Relaxed crystal structures

ThIn2 (P6/mmm), relaxed in r2SCAN:
{"group": "P6/mmm", "cell": {"a": 5.039, "c": 3.668}, "sites": [["Th", "1a", 0, 0, 0], ["In", "2d", "1/3", "2/3", 0.5]]}
